Relaxed surfaces of Sc3SnO (P4/mbm)

Miller indices refer to the conventional cell with roughly a = 6.2 Å, c = 4.6 Å. A slab's termination, or an adsorbate's site, needn't be the most stable one. Unless it was free, the lattice is the bulk crystal's, which may come from another functional.

A (001) slab (6 O, 18 Sc and 6 Sn atoms), relaxed in r2SCAN with the first 10 atoms held:
30
Lattice="6.1425 0 0 0 6.1425 0 0 0 26.6022" pbc="T T F"
Sc 0 0 12.131
Sn 3.071 0 12.131
Sn 0 3.071 12.131
Sc 3.071 3.071 12.131
O 0 0 14.471
Sc 1.82 1.252 14.471
Sc 4.891 1.82 14.471
O 3.071 3.071 14.471
Sc 1.252 4.323 14.471
Sc 4.323 4.891 14.471
Sc 0 0 7.579
Sn 3.071 0 7.604
Sn 0 3.071 7.604
Sc 3.071 3.071 7.579
O 0 0 9.809
O 3.071 3.071 9.809
Sc 1.668 1.403 9.866
Sc 4.74 1.668 9.866
Sc 1.403 4.474 9.866
Sc 4.474 4.74 9.866
Sc 0 0 16.777
Sc 3.071 3.071 16.777
Sn 3.071 0 16.887
Sn 0 3.071 16.887
O 0 0 19.15
Sc 1.644 1.428 19.103
Sc 4.715 1.644 19.103
O 3.071 3.071 19.15
Sc 1.428 4.499 19.103
Sc 4.499 4.715 19.103

A (201) slab (8 O, 24 Sc and 8 Sn atoms), relaxed in r2SCAN:
40
Lattice="6.1425 0 0 0 11.197 0 0 0 25.1715" pbc="T T F"
O 3.096 0.618 7.886
Sc 4.689 10.877 8.625
Sc 3.074 2.446 8.692
Sc 1.541 5.181 8.736
Sc 4.511 5.239 8.663
Sn 3.049 8.028 8.7
Sc 6.129 8.11 8.723
Sc 1.58 10.807 8.693
Sn 0.02 2.504 8.755
O 0.001 9.949 10.014
O 3.077 4.323 10.059
Sn 0.003 6.225 11.205
Sn 3.053 0.62 11.302
Sc 6.112 0.628 11.309
Sc 4.699 3.487 11.285
Sc 3.08 6.205 11.336
Sc 4.494 9.1 11.256
Sc 1.619 3.367 11.381
Sc 1.439 8.965 11.365
O 0.003 2.5 12.596
O 3.074 8.1 12.575
Sc 4.511 1.635 13.807
Sc 0.009 4.395 13.835
Sc 4.69 7.233 13.791
Sc 1.423 1.5 13.916
Sc 1.628 7.114 13.886
Sc 3.041 9.972 13.862
Sn 6.125 9.98 13.869
Sn 3.074 4.375 13.966
O 0.006 6.277 15.112
O 3.072 0.651 15.157
Sc 3.058 2.49 16.448
Sc 4.612 5.419 16.436
Sn 3.091 8.096 16.417
Sn 6.121 2.572 16.471
Sc 1.44 5.361 16.509
Sc 0.003 8.154 16.479
Sc 1.618 10.921 16.546
Sc 4.651 10.99 16.478
O 0.025 9.983 17.285

A (110) slab (6 O, 18 Sc and 6 Sn atoms), relaxed in r2SCAN with the first 10 atoms held:
30
Lattice="4.6809 0 0 0 8.6868 0 0 0 26.1604" pbc="T T F"
Sc 2.34 2.172 11.793
Sc 0 0 12.195
O 2.34 0 12.195
Sc 0 4.343 12.195
O 2.34 4.343 12.195
Sc 2.34 6.515 12.597
Sc 2.34 0.402 14.367
Sn 0 2.172 14.367
Sc 2.34 3.942 14.367
Sn 0 6.515 14.367
Sc 2.34 6.515 7.453
O 2.34 4.417 7.836
O 2.34 8.613 7.836
Sc 0 4.399 7.958
Sc 0 8.631 7.958
Sc 2.34 2.172 8.119
Sn 0 2.172 9.983
Sc 2.34 4.741 10.027
Sc 2.34 8.29 10.027
Sn 0 6.515 10.075
Sc 2.34 6.515 16.236
Sc 0 0.055 16.524
Sc 0 4.288 16.524
O 2.34 4.346 16.547
O 2.34 8.684 16.547
Sc 2.34 2.172 16.918
Sn 0 6.515 18.622
Sn 0 2.172 18.749
Sc 2.34 4.566 18.718
Sc 2.34 8.464 18.718

A (211) slab (10 O, 30 Sc and 10 Sn atoms), relaxed in r2SCAN with the first 17 atoms held:
50
Lattice="7.7228 0 0 2.0485 9.6528 0 0 0 26.7459" pbc="T T F"
Sc 2.02 2.661 11.267
Sc 7.357 7.753 11.486
O 1.024 0.918 12.188
Sn 4.886 0.918 12.188
Sc 2.048 5.744 12.188
Sc 4.462 3.735 12.89
Sc 2.077 8.827 13.109
Sc 7.328 2.354 13.373
Sn 4.491 7.18 13.373
O 8.353 7.18 13.373
Sc 6.905 5.533 13.636
Sc 2.472 0.972 13.856
Sn 2.048 3.79 14.558
O 5.91 3.79 14.558
Sc 6.934 8.616 14.558
Sc 1.625 6.607 15.259
Sc 4.914 2.046 15.479
Sc 9.409 9.498 7.682
Sc 4.505 7.757 8.168
Sc 7.553 3.108 8.327
Sn 2.179 1.404 8.492
Sc 7.394 6.489 8.647
O 6.226 1.459 8.704
Sc 2.468 4.844 9.031
Sc 6.765 9.628 9.018
O 5.872 7.777 9.825
Sc 4.871 2.864 9.911
Sn 2.139 7.666 9.896
Sc 7.316 0.876 10.55
Sc 4.882 5.953 10.692
Sn 7.339 4.353 10.944
O 3.432 4.306 10.951
Sc 4.478 9.142 11.063
Sn 7.36 0.381 15.746
Sc 4.443 5.191 15.673
O 3.501 0.391 15.754
Sc 4.15 8.361 16.091
Sc 7.283 3.767 16.297
O 3.069 6.581 16.922
Sn 6.901 6.637 16.897
Sc 2.16 1.76 16.979
Sc 6.649 9.567 17.739
Sc 2.036 4.801 17.803
O 0.784 3.091 17.85
Sn 4.679 3.321 18.154
Sc 1.72 8.007 18.185
Sc 7.239 1.563 18.641
Sc 4.459 6.486 18.606
O 8.283 9.513 18.854
Sn 4.094 9.372 19.145

A (201) slab (8 O, 24 Sc and 8 Sn atoms), relaxed in r2SCAN with the first 20 atoms held:
40
Lattice="6.1425 0 0 0 11.197 0 0 0 24.1251" pbc="T T F"
O 3.071 0.272 10.018
O 0 5.87 10.018
Sc 4.323 5.184 11.064
Sc 4.891 10.782 11.064
Sn 0 2.229 11.302
Sc 3.071 2.229 11.302
Sc 0 7.827 11.302
Sn 3.071 7.827 11.302
Sc 1.252 4.872 11.539
Sc 1.82 10.471 11.539
O 3.071 4.186 12.586
O 0 9.784 12.586
Sc 4.891 3.499 13.632
Sc 4.323 9.098 13.632
Sc 0 0.544 13.87
Sn 3.071 0.544 13.87
Sn 0 6.142 13.87
Sc 3.071 6.142 13.87
Sc 1.82 3.187 14.107
Sc 1.252 8.786 14.107
O 6.068 2.146 7.882
O 3.145 7.744 7.882
Sc 4.417 1.26 8.531
Sc 4.797 6.859 8.531
Sc 0.006 3.98 8.671
Sn 3.001 3.975 8.729
Sn 0.07 9.574 8.729
Sc 3.065 9.579 8.671
Sc 1.376 1.08 8.765
Sc 1.695 6.678 8.765
O 0.03 2.475 15.096
O 3.041 8.074 15.096
Sc 4.472 1.701 16.296
Sc 4.741 7.299 16.296
Sc 0.03 4.349 16.397
Sc 3.041 9.948 16.397
Sn 3.15 4.405 16.512
Sn 6.064 10.003 16.512
Sc 1.305 1.492 16.656
Sc 1.766 7.091 16.656

A (311) slab (12 O, 36 Sc and 12 Sn atoms), relaxed in r2SCAN with the first 22 atoms held:
60
Lattice="7.7228 0 0 -0.7887 12.7468 0 0 0 25.6646" pbc="T T F"
Sc 4.886 0.302 11.038
Sc 4.491 6.676 11.038
Sc 4.914 3.503 11.37
Sc 7.357 5.408 11.769
O 3.467 1.933 11.935
Sn 7.328 1.933 11.935
O 3.073 8.307 11.935
Sn 6.934 8.307 11.935
Sc 6.511 11.206 12.101
Sc 2.02 0.364 12.5
Sc 2.048 3.565 12.832
Sc 1.654 9.938 12.832
Sc 2.077 6.765 13.164
Sc 4.52 8.67 13.563
O 0.63 5.196 13.729
Sn 4.491 5.196 13.729
O 0.236 11.569 13.729
Sn 4.097 11.569 13.729
Sc 4.462 1.721 13.895
Sc 6.905 3.626 14.294
Sc 7.328 0.453 14.626
Sc 6.934 6.827 14.626
Sc 2.326 0.324 7.615
Sc 1.86 9.661 7.718
Sc 4.378 11.55 8.206
Sn 4.933 1.818 8.331
Sn 4.358 8.157 8.306
O 1.041 1.707 8.541
Sc 4.566 4.837 8.495
O 0.465 8.386 8.542
Sc 6.981 6.658 8.888
Sc 7.397 3.395 9.123
Sc 6.835 9.817 9.329
Sc 7.592 0.265 9.498
Sc 2.433 2.176 10.02
Sn 2.065 5.077 10.099
O 5.915 5.067 10.108
Sn 1.629 11.438 10.1
O 5.436 11.412 10.146
Sc 1.678 7.969 10.269
Sc 4.035 9.866 10.764
Sc 6.986 10.018 14.906
Sc 1.692 11.88 15.307
Sn 1.948 2.076 15.462
O 5.591 8.431 15.524
O 5.903 2.03 15.558
Sn 1.695 8.421 15.596
Sc 1.617 5.034 15.786
Sc 4.173 6.831 16.346
Sc 4.252 10.064 16.331
Sc 4.347 3.532 16.603
Sc 5.072 0.353 16.672
O 3.247 5.156 16.919
Sc 7.285 2.407 17.175
Sn 6.755 5.268 17.232
O 2.82 11.65 17.201
Sc 6.638 8.239 17.423
Sn 6.842 11.678 17.474
Sc 2.379 0.63 17.933
Sc 1.606 10.155 17.912

A (311) slab (12 O, 36 Sc and 12 Sn atoms), relaxed in r2SCAN with the first 22 atoms held:
60
Lattice="7.7228 0 0 -0.7887 12.7468 0 0 0 25.2655" pbc="T T F"
Sc 1.625 7.943 10.639
Sc 4.068 9.848 11.038
Sc 4.886 0.302 11.37
Sc 4.491 6.676 11.37
Sc 4.914 3.503 11.702
Sc 7.357 5.408 12.101
O 3.467 1.933 12.267
Sn 7.328 1.933 12.267
O 3.073 8.307 12.267
Sn 6.934 8.307 12.267
Sc 6.511 11.206 12.433
Sc 2.02 0.364 12.832
Sc 2.048 3.565 13.164
Sc 1.654 9.938 13.164
Sc 2.077 6.765 13.496
Sc 4.52 8.67 13.895
O 0.63 5.196 14.061
Sn 4.491 5.196 14.061
O 0.236 11.569 14.061
Sn 4.097 11.569 14.061
Sc 4.462 1.721 14.227
Sc 6.905 3.626 14.626
Sc 1.942 3.297 7.537
Sc 2.443 0.192 7.93
Sc 1.943 6.451 7.987
Sc 1.906 9.747 8.122
Sn 4.337 8.158 8.539
Sc 4.498 11.564 8.464
Sn 4.907 1.818 8.648
Sc 4.484 4.738 8.73
O 0.571 8.159 8.695
O 1.033 1.882 8.786
Sc 6.859 6.679 9.269
Sc 7.309 3.453 9.617
Sc 6.895 9.771 9.631
Sc 7.655 0.285 9.795
Sc 2.439 2.143 10.381
O 5.904 5.103 10.43
O 5.458 11.405 10.435
Sn 2.103 5.025 10.512
Sn 1.598 11.426 10.48
Sc 7.273 0.387 14.897
Sc 6.984 6.85 14.888
Sc 6.96 9.984 15.167
Sn 2.016 2.006 15.818
O 5.932 2.053 15.84
O 5.563 8.431 15.821
Sc 1.549 11.772 15.913
Sn 1.692 8.405 15.95
Sc 1.653 5.048 16.101
Sc 4.23 6.822 16.664
Sc 4.495 3.642 16.821
Sc 4.156 10.016 16.81
Sc 4.887 0.459 17.033
O 3.273 5.152 17.231
O 2.997 11.575 17.276
Sc 7.298 2.295 17.496
Sn 6.833 5.297 17.574
Sc 6.765 8.345 17.636
Sn 6.625 11.683 17.59

A (210) slab (16 O, 48 Sc and 16 Sn atoms), relaxed in r2SCAN:
80
Lattice="9.3618 0 0 0 13.7351 0 0 0 25.8881" pbc="T T F"
Sn 0.008 11.17 7.509
Sc 0.013 4.157 7.72
O 1.957 4.33 7.714
Sc 2.187 13.281 8.255
Sc 7.169 13.293 8.252
Sc 2.353 6.149 8.518
Sc 7.048 6.205 8.472
Sc 0.014 8.34 8.794
Sn 4.675 1.081 8.875
Sn 9.352 1.387 8.886
O 2.4 8.271 8.89
O 7.007 8.277 8.899
Sc 2.305 10.361 9.117
Sc 7.074 10.367 9.112
Sc 2.55 3.098 9.222
Sc 4.688 8.279 9.164
Sc 6.788 3.035 9.307
Sn 4.71 5.373 10.03
Sc 4.687 12.156 10.188
O 2.341 12.305 10.164
O 7.031 12.308 10.156
Sn 9.36 5.718 10.273
Sc 0.008 12.334 10.339
Sc 2.286 7.947 11.08
Sc 7.098 7.946 11.08
Sc 2.388 0.566 11.184
Sc 6.995 0.56 11.181
O 2.408 2.736 11.471
O 7.003 2.757 11.473
Sc 0.034 2.873 11.477
Sc 4.685 2.733 11.637
Sn 0.011 9.641 11.601
Sn 4.694 9.569 11.737
Sc 2.381 4.921 11.798
Sc 7.007 4.928 11.819
Sc 2.396 11.299 12.172
Sc 6.994 11.303 12.167
Sc 4.69 6.806 12.816
O 2.349 6.868 12.946
O 7.03 6.867 12.942
Sn 4.692 13.602 12.929
Sn 0.011 0.133 12.959
Sc 0.009 6.929 13.072
Sc 2.313 2.432 13.721
Sc 7.076 2.436 13.716
Sc 2.326 8.807 14.069
Sc 7.062 8.814 14.09
Sn 0.013 4.166 14.151
Sn 4.692 4.094 14.287
Sc 0.004 11.002 14.251
Sc 4.715 10.862 14.411
O 2.322 10.979 14.415
O 7.089 11 14.417
Sc 2.314 13.175 14.707
Sc 7.069 13.17 14.704
Sc 2.417 5.789 14.809
Sc 6.967 5.789 14.808
Sc 4.689 1.401 15.549
Sn 4.679 8.017 15.615
O 2.351 1.427 15.732
O 7.022 1.43 15.725
Sc 0.007 1.579 15.7
Sn 0.029 8.362 15.858
Sc 2.107 10.7 16.581
Sc 0.007 5.456 16.724
Sc 7.231 10.637 16.666
Sc 2.393 3.368 16.776
Sc 6.986 3.374 16.771
O 2.326 5.458 16.989
O 7.081 5.464 16.998
Sn 4.671 12.348 17.002
Sn 9.355 12.654 17.014
Sc 4.695 5.395 17.094
Sc 2.367 7.53 17.416
Sc 7.034 7.586 17.37
Sc 2.488 0.443 17.636
Sc 6.868 0.454 17.633
O 6.638 9.405 18.174
Sc 4.694 9.578 18.168
Sn 4.689 2.565 18.379

A (102) slab (10 O, 30 Sc and 10 Sn atoms), relaxed in r2SCAN with the first 20 atoms held:
50
Lattice="6.1425 0 0 0 13.1466 0 0 0 26.4832" pbc="T T F"
Sc 4.323 7.07 11.176
Sc 1.252 6.539 11.379
O 3.071 5.37 11.824
Sn 0 11.943 11.824
Sc 3.071 11.943 11.824
Sc 4.891 4.2 12.27
Sc 1.82 3.669 12.472
O 0 2.5 12.918
Sc 0 9.073 12.918
Sn 3.071 9.073 12.918
Sc 4.323 1.33 13.363
Sc 1.252 0.799 13.566
Sn 0 6.203 14.011
Sc 3.071 6.203 14.011
O 3.071 12.777 14.011
Sc 4.891 11.607 14.457
Sc 1.82 11.076 14.659
Sc 0 3.333 15.105
Sn 3.071 3.333 15.105
O 0 9.907 15.105
Sc 3.002 10.239 7.646
Sn 6.087 10.367 7.609
Sn 2.993 7.461 8.619
Sc 6.105 7.477 8.622
O 6.064 0.699 8.964
Sc 4.446 12.679 8.985
Sc 1.405 12.524 9.065
Sn 6.086 4.636 9.598
Sc 3.036 4.608 9.681
O 3.009 11.113 9.673
Sc 4.746 9.886 10.236
Sc 1.644 9.551 10.354
Sc 6.105 1.809 10.589
Sn 3.007 1.651 10.697
O 6.105 8.206 10.733
Sc 4.328 8.72 15.585
Sc 1.29 8.176 15.809
Sc 3.139 0.536 16.132
O 3.115 6.983 16.137
Sn 0.081 0.402 16.195
Sc 4.976 5.944 16.724
Sc 1.906 5.331 16.916
O 6.119 4.191 17.254
Sc 0.002 10.666 17.28
Sn 3.134 10.749 17.362
Sc 4.22 3.132 17.814
Sc 1.158 2.533 17.966
O 2.997 1.365 18.268
Sc 4.858 0.23 18.716
Sc 1.745 12.837 18.851

A (212) slab (12 O, 36 Sc and 12 Sn atoms), relaxed in r2SCAN with the first 24 atoms held:
60
Lattice="7.7228 0 0 2.8371 12.8368 0 0 0 25.0613" pbc="T T F"
Sc 9.742 9.259 10.485
Sn 2.048 0.78 11.013
O 5.91 0.78 11.013
Sc 7.328 7.198 11.013
Sc 4.914 5.137 11.541
Sc 10.194 12.099 11.706
Sc 2.048 3.719 11.904
O 3.467 10.137 11.904
Sn 7.328 10.137 11.904
Sc 4.462 8.176 12.102
Sc 6.905 2.301 12.267
Sc 4.491 0.24 12.795
Sn 2.048 6.658 12.795
O 5.91 6.658 12.795
Sc 4.914 11.015 13.322
Sc 7.357 5.141 13.487
Sn 4.491 3.179 13.685
O 8.353 3.179 13.685
Sc 9.771 9.597 13.685
Sc 1.625 1.217 13.883
Sc 6.905 8.18 14.048
Sc 4.491 6.118 14.576
O 5.91 12.537 14.576
Sn 9.771 12.537 14.576
Sn 4.584 1.79 7.587
Sc 2.4 8.268 7.666
Sc 2.224 0.034 7.93
O 1.051 1.639 7.927
Sc 7.756 6.379 7.981
Sc 4.82 4.612 8.435
Sn 10.109 11.197 8.351
Sc 7.301 9.374 8.532
O 6.189 11.202 8.627
Sc 2.048 3.201 8.667
Sc 7.184 1.34 9.075
Sn 4.955 7.585 9.115
O 8.759 7.755 9.284
Sc 7.646 12.205 9.701
Sc 2.429 6.146 9.935
O 3.452 4.256 10.138
Sn 7.347 4.3 10.071
Sc 4.81 10.581 10.08
Sc 4.426 2.3 10.473
Sc 2.058 4.082 15.167
Sc 7.382 11.022 15.161
Sc 6.967 2.794 15.466
Sn 4.515 9.046 15.491
O 8.369 9.048 15.453
Sc 1.621 7.087 15.713
Sc 4.128 1.181 15.784
O 3.177 5.591 16.291
Sc 4.611 11.939 16.375
Sn 6.849 5.726 16.479
Sc 9.805 9.984 16.846
O 5.58 2.114 16.971
Sc 4.44 3.906 17.031
Sn 1.66 1.972 17.141
Sc 7.01 8.654 17.144
Sc 6.747 0.477 17.447
Sc 4.046 7.03 17.541

A (211) slab (10 O, 30 Sc and 10 Sn atoms), relaxed in r2SCAN with the first 18 atoms held:
50
Lattice="7.7228 0 0 2.0485 9.6528 0 0 0 26.044" pbc="T T F"
O 3.467 4.308 11.004
Sn 7.328 4.308 11.004
Sc 4.491 9.134 11.004
Sc 2.02 2.661 11.267
Sc 7.357 7.753 11.486
O 1.024 0.918 12.188
Sn 4.886 0.918 12.188
Sc 2.048 5.744 12.188
Sc 4.462 3.735 12.89
Sc 2.077 8.827 13.109
Sc 7.328 2.354 13.373
Sn 4.491 7.18 13.373
O 8.353 7.18 13.373
Sc 6.905 5.533 13.636
Sc 2.472 0.972 13.856
Sn 2.048 3.79 14.558
O 5.91 3.79 14.558
Sc 6.934 8.616 14.558
Sn 4.971 4.979 7.638
Sc 9.37 9.648 7.719
O 8.478 4.95 7.88
Sc 4.509 7.785 8.102
Sc 7.432 3.296 8.186
Sn 2.127 1.397 8.497
Sc 7.398 6.539 8.46
O 6.195 1.489 8.738
Sc 2.382 4.866 9.016
Sc 6.74 9.633 9.058
Sc 4.781 2.904 9.774
O 5.912 7.79 9.801
Sn 2.12 7.721 9.869
Sc 7.298 0.963 10.563
Sc 4.903 5.965 10.647
Sc 1.643 6.596 15.264
Sc 4.957 2.01 15.437
Sc 4.461 5.201 15.658
Sn 7.338 0.342 15.808
O 3.512 0.392 15.765
Sc 4.148 8.381 16.05
Sc 7.297 3.841 16.253
Sc 2.105 1.84 16.818
O 3.132 6.581 16.902
Sn 6.943 6.671 16.953
Sc 6.548 9.52 17.687
O 0.757 3.097 17.883
Sc 2.014 4.815 17.857
Sn 4.595 3.27 18.13
Sc 1.752 8.003 18.1
Sc 7.056 1.719 18.43
Sc 4.481 6.406 18.515

A (320) slab (14 O, 42 Sc and 14 Sn atoms), relaxed in r2SCAN with the first 25 atoms held:
70
Lattice="4.6809 0 0 0 22.1472 0 0 0 26.3526" pbc="T T F"
Sc 2.34 0.505 10.921
Sc 2.34 11.894 11.394
Sc 0 2.555 11.741
O 2.34 2.555 11.741
Sn 0 13.629 11.741
Sc 2.34 15.365 12.088
Sc 2.34 4.606 12.561
Sc 0 6.815 12.593
O 2.34 6.815 12.593
Sc 2.34 9.023 12.625
Sn 0 17.888 12.593
Sc 2.34 20.412 13.097
Sn 0 0 13.445
Sc 0 11.074 13.445
O 2.34 11.074 13.445
Sc 2.34 1.736 13.792
Sn 0 4.259 14.296
Sc 2.34 13.124 14.265
Sc 0 15.333 14.296
O 2.34 15.333 14.296
Sc 2.34 17.541 14.328
Sc 2.34 6.783 14.801
Sn 0 8.518 15.148
Sc 0 19.592 15.148
O 2.34 19.592 15.148
Sc 2.34 1.568 7.363
O 2.34 3.621 7.521
Sc 2.34 5.727 7.491
Sn 0 14.641 7.499
Sc 0 3.642 7.706
Sc 2.34 16.787 7.947
O 2.34 7.656 8.332
Sc 0 7.59 8.472
Sn 0 18.671 8.46
Sc 2.34 20.48 8.696
Sn 0 0.814 9.003
Sc 2.34 9.732 9.037
Sc 2.34 14.034 9.13
O 2.34 11.9 9.219
Sc 0 11.967 9.151
Sc 2.34 3.453 9.742
O 2.34 16.145 10.021
Sc 0 16.091 10.084
Sn 0 5.132 10.191
Sc 2.34 6.861 10.406
Sc 2.34 18.228 10.778
O 2.34 20.458 10.839
Sn 0 9.403 10.868
Sc 0 20.501 10.941
Sc 2.34 10.264 15.472
Sc 0 1.652 15.943
Sc 2.34 21.652 15.913
O 2.34 1.7 16.001
Sn 0 12.735 15.983
Sc 2.34 3.879 16.106
Sc 2.34 15.286 16.541
Sc 0 6.021 16.817
O 2.34 5.999 16.917
Sn 0 17.1 16.879
Sc 2.34 19.005 17.238
Sc 2.34 8.069 17.64
Sc 0 10.218 17.596
O 2.34 10.157 17.706
Sn 0 21.303 17.727
Sc 2.34 12.325 17.839
Sc 2.34 1.453 18.157
O 2.34 14.328 18.363
Sc 0 14.449 18.363
Sn 0 3.415 18.451
Sc 2.34 5.15 18.851

A (102) slab (10 O, 30 Sc and 10 Sn atoms), relaxed in r2SCAN with the first 20 atoms held:
50
Lattice="6.1425 0 0 0 13.1466 0 0 0 26.9288" pbc="T T F"
Sc 1.82 9.409 11.379
Sc 0 1.667 11.824
Sn 3.071 1.667 11.824
O 0 8.24 11.824
Sc 4.323 7.07 12.27
Sc 1.252 6.539 12.472
O 3.071 5.37 12.918
Sn 0 11.943 12.918
Sc 3.071 11.943 12.918
Sc 4.891 4.2 13.363
Sc 1.82 3.669 13.566
O 0 2.5 14.011
Sc 0 9.073 14.011
Sn 3.071 9.073 14.011
Sc 4.323 1.33 14.457
Sc 1.252 0.799 14.659
Sn 0 6.203 15.105
Sc 3.071 6.203 15.105
O 3.071 12.777 15.105
Sc 4.891 11.607 15.55
Sn 3.102 0.144 7.646
Sc 0.037 13.08 7.701
Sn 0.043 10.328 8.698
Sc 3.098 10.354 8.652
Sc 4.735 2.378 9.048
Sc 1.613 2.229 9.151
Sn 3.105 7.476 9.609
O 0.039 0.812 9.723
Sc 0.013 7.463 9.692
Sc 4.483 12.704 10.265
Sc 1.446 12.431 10.367
Sn 0.05 4.523 10.643
Sc 3.114 4.689 10.687
O 3.095 11.06 10.759
Sc 4.832 9.876 11.293
Sc 1.781 11.045 15.827
Sn 3.044 3.341 16.148
Sc 6.137 3.402 16.123
O 6.084 9.861 16.13
Sc 4.209 8.835 16.742
Sc 1.143 8.206 16.902
Sc 3.09 0.384 17.334
Sn 6.08 0.475 17.299
O 3.049 7.078 17.262
Sc 4.93 5.957 17.8
Sc 1.868 5.392 17.94
O 0.022 4.205 18.299
Sc 4.349 2.996 18.721
Sc 1.319 2.558 18.827
O 3.012 1.533 18.995

A (102) slab (10 O, 30 Sc and 10 Sn atoms), relaxed in r2SCAN:
50
Lattice="6.1425 0 0 0 13.1466 0 0 0 25.633" pbc="T T F"
Sc 1.405 9.42 7.644
Sn 3.18 1.762 7.99
Sc 0.12 1.615 8.075
O 6.053 8.181 8.166
Sc 4.177 7.219 8.266
Sc 1.126 6.481 8.473
O 3.012 5.519 9.05
Sn 0.151 11.938 9.086
Sc 3.22 12.054 9.055
Sc 4.865 4.257 9.279
Sc 1.821 3.787 9.626
O 0.083 2.523 10.046
Sn 2.984 9.15 10.126
Sc 5.997 9.081 10.179
Sc 4.497 1.313 10.642
Sc 1.436 0.934 10.791
Sn 0.019 6.181 11.219
Sc 3.126 6.276 11.158
O 3.144 12.797 11.19
Sc 4.827 11.561 11.748
Sc 1.741 11.179 11.802
Sc 0.028 3.353 12.229
Sn 3.112 3.344 12.266
O 6.134 9.924 12.309
Sc 4.377 8.68 12.771
Sc 1.306 8.263 12.862
O 3.062 7.019 13.324
Sc 3.099 0.444 13.404
Sn 0.04 0.453 13.367
Sc 4.813 5.764 13.831
Sc 1.756 5.383 13.885
O 0.073 4.146 14.443
Sn 3.09 10.762 14.414
Sc 0.055 10.668 14.475
Sc 4.508 2.863 14.842
Sc 1.426 2.483 14.991
Sn 6.056 7.793 15.507
Sc 2.926 7.862 15.454
O 3.154 1.274 15.587
Sc 4.892 0.009 16.007
Sc 1.794 12.686 16.354
Sn 3.223 5.005 16.547
Sc 0.148 4.889 16.578
O 6.083 11.424 16.583
Sc 4.197 10.462 17.16
Sc 1.106 9.724 17.367
O 2.981 8.762 17.467
Sn 0.109 2.034 17.643
Sc 3.191 2.182 17.558
Sc 4.476 7.523 17.989

A (320) slab (14 O, 42 Sc and 14 Sn atoms), relaxed in r2SCAN with the first 25 atoms held:
70
Lattice="4.6809 0 0 0 22.1472 0 0 0 26.8573" pbc="T T F"
Sc 2.34 11.894 11.394
Sc 0 2.555 11.741
O 2.34 2.555 11.741
Sn 0 13.629 11.741
Sc 2.34 15.365 12.088
Sc 2.34 4.606 12.561
Sc 0 6.815 12.593
O 2.34 6.815 12.593
Sc 2.34 9.023 12.625
Sn 0 17.888 12.593
Sc 2.34 20.412 13.097
Sn 0 0 13.445
Sc 0 11.074 13.445
O 2.34 11.074 13.445
Sc 2.34 1.736 13.792
Sn 0 4.259 14.296
Sc 2.34 13.124 14.265
Sc 0 15.333 14.296
O 2.34 15.333 14.296
Sc 2.34 17.541 14.328
Sc 2.34 6.783 14.801
Sn 0 8.518 15.148
Sc 0 19.592 15.148
O 2.34 19.592 15.148
Sc 2.34 10.254 15.495
Sc 2.34 1.58 7.356
O 2.34 3.63 7.514
Sc 2.34 5.735 7.473
Sc 0 3.656 7.706
Sc 2.34 16.926 8.037
O 2.34 7.649 8.325
Sc 0 7.593 8.454
Sn 0 18.649 8.465
Sc 2.34 20.481 8.687
Sn 0 0.802 8.968
Sc 2.34 9.732 9.036
O 2.34 11.945 9.166
Sc 2.34 14.04 9.237
Sc 0 11.877 9.3
Sc 2.34 3.48 9.734
O 2.34 16.12 9.981
Sc 0 16.08 10.075
Sn 0 5.137 10.198
Sc 2.34 6.869 10.402
Sc 2.34 0.552 10.838
Sc 2.34 18.245 10.805
O 2.34 20.479 10.821
Sn 0 9.371 10.87
Sc 0 20.516 10.942
Sc 2.34 21.648 15.921
Sc 0 1.649 15.954
O 2.34 1.699 15.995
Sn 0 12.695 15.992
Sc 2.34 3.888 16.13
Sc 2.34 15.294 16.537
Sc 0 6.012 16.806
O 2.34 5.967 16.867
Sn 0 17.097 16.875
Sc 2.34 18.998 17.237
Sc 2.34 8.054 17.748
O 2.34 10.19 17.672
Sn 0 21.287 17.729
Sc 0 10.112 17.773
Sc 2.34 12.314 17.866
Sc 2.34 1.472 18.166
O 2.34 14.318 18.346
Sc 0 14.453 18.341
Sn 0 3.396 18.448
Sc 2.34 5.295 18.949
Sn 0 7.455 19.392

A (212) slab (12 O, 36 Sc and 12 Sn atoms), relaxed in r2SCAN with the first 23 atoms held:
60
Lattice="7.7228 0 0 2.8371 12.8368 0 0 0 25.5891" pbc="T T F"
Sn 2.048 0.78 11.013
O 5.91 0.78 11.013
Sc 7.328 7.198 11.013
Sc 4.914 5.137 11.541
Sc 10.194 12.099 11.706
Sc 2.048 3.719 11.904
O 3.467 10.137 11.904
Sn 7.328 10.137 11.904
Sc 4.462 8.176 12.102
Sc 6.905 2.301 12.267
Sc 4.491 0.24 12.795
Sn 2.048 6.658 12.795
O 5.91 6.658 12.795
Sc 4.914 11.015 13.322
Sc 7.357 5.141 13.487
Sn 4.491 3.179 13.685
O 8.353 3.179 13.685
Sc 9.771 9.597 13.685
Sc 1.625 1.217 13.883
Sc 6.905 8.18 14.048
Sc 4.491 6.118 14.576
O 5.91 12.537 14.576
Sn 9.771 12.537 14.576
Sn 4.564 1.765 7.597
O 1.049 1.654 7.933
Sc 2.2 0.033 7.956
Sc 7.71 6.314 8.075
Sc 4.819 4.592 8.424
Sn 10.117 11.24 8.464
Sc 7.357 9.408 8.604
O 6.185 11.161 8.64
Sc 2.04 3.233 8.664
Sc 7.176 1.35 9.069
Sn 4.964 7.561 9.11
O 8.64 7.716 9.309
Sc 7.655 12.201 9.707
Sc 2.464 6.197 9.867
O 3.447 4.274 10.141
Sn 7.33 4.284 10.098
Sc 4.803 10.593 10.106
Sc 4.426 2.306 10.468
Sc 9.744 9.209 10.459
Sc 2.117 4.095 15.001
Sc 7.372 11.027 15.178
Sc 6.998 2.819 15.488
Sn 4.501 9.041 15.531
O 8.369 9.079 15.455
Sc 1.66 7.16 15.646
Sc 4.169 1.166 15.778
O 3.061 5.56 16.284
Sc 4.62 11.969 16.391
Sn 6.839 5.744 16.471
Sc 9.802 10.063 16.854
O 5.6 2.092 16.962
Sc 4.501 3.943 17.06
Sc 7.031 8.655 17.141
Sn 1.715 2.069 17.18
Sc 6.778 0.493 17.462
Sc 4.03 6.953 17.627
Sc 1.672 5.011 17.869
